Relaxed crystal structures

Ca2Au3Pb2 (R-3m), relaxed in r2SCAN+rVV10:
{"group": "R-3m", "cell": {"a": 4.901, "c": 47.591}, "sites": [["Ca", "3a", 0, 0, 0], ["Ca", "3b", 0, 0, 0.5], ["Ca", "6c", 0, 0, 0.0771], ["Au", "6c", 0, 0, 0.1431], ["Au", "6c", 0, 0, 0.2982], ["Au", "6c", 0, 0, 0.4345], ["Pb", "6c", 0, 0, 0.2089], ["Pb", "6c", 0, 0, 0.3729]]}

Ca2Au17 (R-3m), relaxed in r2SCAN+rVV10:
{"group": "R-3m", "cell": {"a": 9.564, "c": 13.86}, "sites": [["Ca", "6c", 0, 0, 0.339], ["Au", "6c", 0, 0, 0.1029], ["Au", "9d", 0.5, 0, 0.5], ["Au", "18f", 0.3145, 0, 0], ["Au", "18h", 0.164, 0.836, 0.49]]}

Ba2Au17 (R-3m), no spin, relaxed in r2SCAN+rVV10:
{"group": "R-3m", "cell": {"a": 9.7, "c": 14.003}, "sites": [["Ba", "6c", 0, 0, 0.3403], ["Au", "6c", 0, 0, 0.0997], ["Au", "9d", 0.5, 0, 0.5], ["Au", "18f", 0.303, 0, 0], ["Au", "18h", 0.1659, 0.8341, 0.4882]]}

Ca3Au4 (R-3), relaxed in r2SCAN+rVV10:
{"group": "R-3", "cell": {"a": 13.689, "c": 5.875}, "sites": [["Ca", "18f", 0.0459, 0.2095, 0.237], ["Au", "3a", 0, 0, 0], ["Au", "3b", 0, 0, 0.5], ["Au", "18f", 0.0549, 0.4445, 0.3903]]}

Au5Pb (P-62m), relaxed in r2SCAN+rVV10:
{"group": "P-62m", "cell": {"a": 5.453, "c": 4.607}, "sites": [["Au", "2c", "1/3", "2/3", 0], ["Au", "3g", 0.413, 0, 0.5], ["Pb", "1a", 0, 0, 0]]}

Au5Pb (F-43m), relaxed in r2SCAN+rVV10:
{"group": "F-43m", "cell": {"a": 7.808}, "sites": [["Pb", "4a", 0, 0, 0], ["Au", "4c", 0.25, 0.25, 0.25], ["Au", "16e", 0.6245, 0.6245, 0.6245]]}

Ca6Pb5 (Immm), relaxed in r2SCAN+rVV10:
{"group": "Immm", "cell": {"a": 5.449, "b": 7.503, "c": 16.872}, "sites": [["Ca", "4g", 0, 0.2586, 0], ["Ca", "8l", 0, 0.2477, 0.3301], ["Pb", "2b", 0, 0.5, 0.5], ["Pb", "4i", 0, 0, 0.156], ["Pb", "4j", 0.5, 0, 0.3412]]}

Ca6Pb5 (Ibam), relaxed in r2SCAN+rVV10:
{"group": "Ibam", "cell": {"a": 20.438, "b": 10.06, "c": 6.673}, "sites": [["Ca", "8j", 0.1333, 0.1194, 0], ["Ca", "8j", 0.4399, 0.251, 0], ["Ca", "8f", 0.3038, 0, 0.25], ["Pb", "8j", 0.2796, 0.2838, 0], ["Pb", "8j", 0.0665, 0.4314, 0], ["Pb", "4a", 0, 0, 0.25]]}

CaPb2 (C2/m), relaxed in r2SCAN+rVV10:
{"group": "C2/m", "cell": {"a": 10.902, "b": 4.916, "c": 6.814, "beta": 105.97}, "sites": [["Ca", "4i", 0.3465, 0, 0.1879], ["Pb", "2a", 0, 0, 0], ["Pb", "2c", 0, 0, 0.5], ["Pb", "4i", 0.33, 0, 0.6754]]}

CaPb2 (I41/amd), relaxed in r2SCAN+rVV10:
{"group": "I4_1/amd", "origin": 1, "cell": {"a": 4.774, "c": 30.705}, "sites": [["Ca", "8e", 0, 0, 0.0774], ["Pb", "8e", 0, 0, 0.2513], ["Pb", "8e", 0, 0, 0.4128]]}

CaPb (P4/mmm), no spin, relaxed in r2SCAN+rVV10:
{"group": "P4/mmm", "cell": {"a": 3.553, "c": 4.574}, "sites": [["Ca", "1a", 0, 0, 0], ["Pb", "1d", 0.5, 0.5, 0.5]]}
